Relaxed point defects in Al5Ga2In5S17Te (P1)

Each is one defect in a periodic cell, named by the atoms that it adds and removes. Nearby atoms may have rearranged, and its site needn't be the most stable one. Unless it was free, the lattice is the bulk crystal's, which may come from another functional.

Be in place of one Al atom (Al14BeGa6In15S51Te3, charge -1), loosely relaxed in r2SCAN:
90
Lattice="10.1128 -5.9062 -0.0303 -10.1148 -5.9098 0.0343 0.057 0.0061 -18.0563" pbc="T T T"
Ga -5.703 -5.873 -16.027
S -1.132 -9.821 -15.868
S -7.998 -5.916 -15.896
S -4.506 -3.909 -15.926
S -1.158 -5.852 -15.784
S 5.572 -5.863 -15.803
S 2.237 -3.904 -15.846
Te -4.23 -7.932 -15.472
Te 2.463 -7.915 -15.502
Te -0.935 -2.003 -15.506
Ga 1.075 -5.746 -15.155
Ga 7.807 -5.73 -15.194
Ga 0.984 -10.015 -15.07
Ga -2.446 -4.057 -15.013
Ga 4.336 -4.038 -15.028
S 0.982 -5.696 -12.797
S 7.697 -5.683 -12.837
S -5.8 -5.645 -12.792
S 0.967 -10.098 -12.738
S -2.391 -4.175 -12.707
S 4.384 -4.145 -12.714
In 2.312 -7.905 -12.543
In -4.538 -7.737 -12.492
In -1.078 -1.968 -12.539
S 4.786 -7.87 -12.156
S -2.017 -7.844 -12.171
S 1.41 -1.954 -12.183
Al -1.17 -9.902 -11.997
Al 2.242 -4.019 -11.985
Al -4.548 -4.071 -11.937
S 2.049 -7.895 -9.886
S -1.315 -1.962 -9.892
S -4.706 -7.892 -9.829
S -0.999 -10.105 -9.729
S -4.322 -4.195 -9.66
S 2.381 -4.208 -9.72
In -2.218 -7.865 -9.492
In 4.544 -7.877 -9.495
In 1.181 -1.946 -9.508
S -7.738 -5.682 -9.167
S -0.999 -5.7 -9.203
S 5.736 -5.693 -9.216
Al -5.528 -5.993 -8.975
Al 1.205 -6.018 -9.001
Al 7.943 -5.999 -9.029
S 4.456 -8.076 -6.853
S 1.092 -2.174 -6.873
S -2.287 -8.083 -6.843
S 8.186 -5.954 -6.763
S 1.44 -5.961 -6.734
S -5.3 -5.943 -6.701
In -7.848 -5.882 -6.463
In -1.103 -5.894 -6.489
In 5.638 -5.877 -6.51
S 1.046 -9.641 -6.207
S -2.309 -3.73 -6.214
S 4.429 -3.719 -6.235
Al -4.337 -7.869 -5.97
Al 2.399 -7.892 -5.988
Al -0.952 -1.972 -5.995
S -0.952 -6.058 -3.854
S 5.789 -6.037 -3.873
S -7.666 -6.061 -3.846
S -4.287 -7.622 -3.695
S 2.446 -7.632 -3.722
S -0.899 -1.716 -3.728
In -2.173 -3.9 -3.478
In 4.539 -3.895 -3.482
In 1.197 -9.84 -3.403
S -1.296 -9.792 -3.331
S -4.658 -3.866 -3.286
S 2.069 -3.878 -3.337
Al -2.125 -7.755 -2.983
Al 4.6 -7.722 -3.013
Al 1.263 -1.82 -2.978
S 1.301 -9.983 -0.804
S -2.056 -3.978 -0.817
S 4.659 -3.935 -0.812
S -2.284 -7.66 -0.708
S 4.407 -7.612 -0.743
S 1.136 -1.674 -0.734
In -1.163 -9.998 -0.612
In -4.559 -3.99 -0.603
In 2.141 -3.983 -0.605
S 1.054 -6.155 -0.509
S 7.74 -6.188 -0.55
S -5.888 -6.045 -0.34
Al -1.057 -5.853 -0.052
Al 5.646 -5.817 -0.074
Be -7.968 -5.829 -0.018

Be in place of one Al atom (Al14BeGa6In15S51Te3, charge +1), loosely relaxed in r2SCAN:
90
Lattice="10.1128 -5.9062 -0.0303 -10.1148 -5.9098 0.0343 0.057 0.0061 -18.0563" pbc="T T T"
Be -7.861 -5.952 -17.956
Te -4.691 -7.525 -16.435
S -1.246 -9.743 -15.9
S 5.516 -5.649 -15.883
S -4.546 -3.796 -15.867
S 2.054 -3.832 -15.946
S -1.221 -5.863 -15.777
S -7.985 -5.787 -15.796
Te 2.414 -7.855 -15.507
Te -0.972 -1.907 -15.509
Ga 4.199 -3.826 -15.353
Ga 1.016 -5.709 -15.164
Ga 7.732 -5.653 -15.167
Ga 0.856 -9.894 -15.091
Ga -5.811 -5.555 -15.123
Ga -2.428 -4.005 -15.044
S 4.352 -3.916 -13.014
S 0.885 -10.033 -12.773
S -5.714 -5.716 -12.827
S 0.98 -5.624 -12.825
S 7.601 -5.646 -12.83
S -2.359 -4.163 -12.736
In 2.279 -7.861 -12.555
In -1.092 -1.899 -12.551
S -2.118 -7.818 -12.272
S 4.777 -7.874 -12.212
S 1.403 -1.857 -12.203
In -4.556 -7.845 -12.117
Al 2.215 -3.917 -12.065
Al -1.248 -9.878 -12.017
Al -4.471 -4 -11.96
S 2.058 -7.889 -9.931
S -1.302 -1.95 -9.919
S -1.013 -10.089 -9.764
S 2.424 -4.183 -9.81
S -4.684 -7.935 -9.65
S -4.327 -4.225 -9.706
In 4.546 -7.88 -9.506
In 1.19 -1.941 -9.497
In -2.138 -7.861 -9.39
S -7.712 -5.682 -9.175
S -0.971 -5.684 -9.231
S 5.737 -5.702 -9.248
Al 1.242 -5.997 -9.044
Al 7.94 -6.004 -9.034
Al -5.526 -5.973 -8.889
S 4.481 -8.113 -6.882
S 1.099 -2.192 -6.877
S -2.223 -8.075 -6.799
S 1.491 -5.972 -6.775
S 8.197 -5.965 -6.775
S -5.274 -5.933 -6.645
In -1.036 -5.877 -6.461
In 5.658 -5.916 -6.513
In -7.835 -5.912 -6.437
S 4.474 -3.733 -6.265
S 1.071 -9.671 -6.214
S -2.301 -3.753 -6.19
Al -4.292 -7.879 -5.952
Al 2.425 -7.921 -6.007
Al -0.947 -1.985 -5.98
S 5.793 -6.11 -3.88
S -7.624 -6.106 -3.819
S -0.899 -6.088 -3.836
S -4.233 -7.693 -3.684
S 2.481 -7.666 -3.73
S -0.905 -1.745 -3.708
In 4.532 -3.95 -3.566
In -2.16 -3.952 -3.462
In 1.27 -9.871 -3.404
S 2.052 -3.899 -3.385
S -1.212 -9.867 -3.318
S -4.661 -3.985 -3.186
Al -2.058 -7.822 -3.014
Al 4.619 -7.801 -2.992
Al 1.258 -1.837 -2.967
S 4.629 -4.034 -0.902
S 1.424 -10.104 -0.774
S -2.034 -4.046 -0.77
S -2.2 -7.756 -0.742
S 4.437 -7.704 -0.712
In 2.092 -4.084 -0.715
S 1.153 -1.737 -0.707
In -1.076 -10.102 -0.644
S 7.773 -6.264 -0.567
S 1.069 -6.268 -0.523
In -4.519 -4.095 -0.53
S -5.801 -6.378 -0.294
Al -1.031 -5.931 -0.052
Al 5.677 -5.872 -0.139

Be in place of one Al atom (Al14BeGa6In15S51Te3, atomic moments summing to 0.6 μB), loosely relaxed in r2SCAN:
90
Lattice="10.1128 -5.9062 -0.0303 -10.1148 -5.9098 0.0343 0.057 0.0061 -18.0563" pbc="T T T"
Te -4.547 -7.718 -16.099
S -1.219 -9.768 -15.888
S -4.551 -3.863 -15.854
S 2.147 -3.851 -15.882
S -1.205 -5.859 -15.782
S -7.956 -5.796 -15.847
S 5.523 -5.765 -15.843
Te 2.414 -7.865 -15.52
Te -0.95 -1.946 -15.515
Ga -5.776 -5.668 -15.158
Ga 1.03 -5.704 -15.18
Ga 7.751 -5.691 -15.205
Ga 4.295 -3.885 -15.204
Ga 0.894 -9.939 -15.104
Ga -2.445 -4.024 -15.046
S 4.371 -4.046 -12.87
S 0.903 -10.054 -12.775
S -5.744 -5.729 -12.812
S 7.636 -5.674 -12.849
S 0.967 -5.65 -12.82
S -2.368 -4.18 -12.732
In 2.277 -7.872 -12.573
In -1.077 -1.93 -12.564
S -2.12 -7.841 -12.266
In -4.573 -7.862 -12.187
S 4.773 -7.889 -12.21
S 1.419 -1.898 -12.196
Al -1.233 -9.897 -12.031
Al -4.486 -4.027 -11.968
Al 2.217 -3.967 -12.031
S 2.054 -7.892 -9.931
S -1.307 -1.957 -9.923
S -1.016 -10.095 -9.769
S 2.401 -4.199 -9.774
S -4.697 -7.928 -9.685
S -4.334 -4.226 -9.707
In 4.542 -7.882 -9.515
In 1.182 -1.948 -9.5
In -2.163 -7.865 -9.428
S -7.725 -5.685 -9.18
S -0.984 -5.694 -9.24
S 5.737 -5.705 -9.249
Al 1.223 -6.014 -9.035
Al 7.94 -6.008 -9.041
Al -5.535 -5.979 -8.909
S 4.474 -8.098 -6.887
S 1.107 -2.184 -6.88
S -2.242 -8.074 -6.82
S 1.472 -5.971 -6.768
S 8.195 -5.965 -6.781
S -5.283 -5.935 -6.663
In -1.057 -5.879 -6.466
In 5.652 -5.9 -6.511
In -7.843 -5.895 -6.44
S 4.458 -3.725 -6.261
S 1.062 -9.654 -6.224
S -2.29 -3.738 -6.22
Al -4.306 -7.877 -5.96
Al 2.42 -7.912 -6.005
Al -0.938 -1.98 -5.986
S 5.8 -6.072 -3.887
S -7.644 -6.077 -3.839
S -0.919 -6.065 -3.844
S -4.247 -7.663 -3.695
S 2.477 -7.645 -3.738
S -0.893 -1.73 -3.717
In -2.165 -3.918 -3.456
In 4.539 -3.924 -3.523
In 1.251 -9.846 -3.386
S 2.068 -3.874 -3.358
S -1.237 -9.832 -3.334
S -4.65 -3.918 -3.292
Al -2.078 -7.792 -3.004
Al 4.627 -7.768 -3.011
Al 1.27 -1.819 -2.957
S 4.649 -4.02 -0.874
S 1.366 -10.034 -0.787
S -2.082 -4.014 -0.787
S -2.224 -7.713 -0.737
S 4.437 -7.691 -0.738
S 1.158 -1.683 -0.705
In -1.114 -10.057 -0.636
S 7.765 -6.236 -0.562
In -4.586 -4.115 -0.588
In 2.127 -4.008 -0.637
S -5.859 -6.212 -0.488
S 1.055 -6.183 -0.515
Al -1.055 -5.881 -0.056
Al 5.664 -5.872 -0.109
Be -7.857 -5.877 0.021
